Relaxed crystal structures

LuAlO3 (R-3), relaxed in r2SCAN:
{"group": "R-3", "cell": {"a": 5.159, "c": 14.214}, "sites": [["Lu", "6c", 0, 0, 0.3657], ["Al", "6c", 0, 0, 0.1549], ["O", "18f", 0.3174, 0.0405, 0.2423]]}

DyAlO3 (R-3c), relaxed in r2SCAN:
{"group": "R-3c", "cell": {"a": 5.253, "c": 12.619}, "sites": [["Dy", "6a", 0, 0, 0.25], ["Al", "6b", 0, 0, 0], ["O", "18e", 0.4262, 0, 0.25]]}

DyAlO3 (Imma), relaxed in r2SCAN:
{"group": "Imma", "cell": {"a": 5.196, "b": 7.407, "c": 5.235}, "sites": [["Dy", "4e", 0, 0.25, 0.4861], ["Al", "4a", 0, 0, 0], ["O", "4e", 0, 0.25, 0.9118], ["O", "8g", 0.25, 0.0487, 0.25]]}

LuInO3 (R-3), relaxed in r2SCAN:
{"group": "R-3", "cell": {"a": 5.585, "c": 14.739}, "sites": [["Lu", "6c", 0, 0, 0.3584], ["In", "6c", 0, 0, 0.1445], ["O", "18f", 0.2993, 0.0065, 0.2494]]}

SmInO3 (R-3), relaxed in PBEsol:
{"group": "R-3", "cell": {"a": 5.718, "c": 14.951}, "sites": [["Sm", "6c", 0, 0, 0.3646], ["In", "6c", 0, 0, 0.147], ["O", "18f", 0.3027, 0.0204, 0.2479]]}

TlYO3 (R-3), relaxed in r2SCAN:
{"group": "R-3", "cell": {"a": 5.797, "c": 14.952}, "sites": [["Y", "6c", 0, 0, 0.3578], ["Tl", "6c", 0, 0, 0.1385], ["O", "18f", 0.294, -0.0006, 0.2511]]}

LuInO3 (R-3), relaxed in PBEsol:
{"group": "R-3", "cell": {"a": 5.567, "c": 14.641}, "sites": [["Lu", "6c", 0, 0, 0.3586], ["In", "6c", 0, 0, 0.1439], ["O", "18f", 0.2982, 0.0047, 0.2499]]}
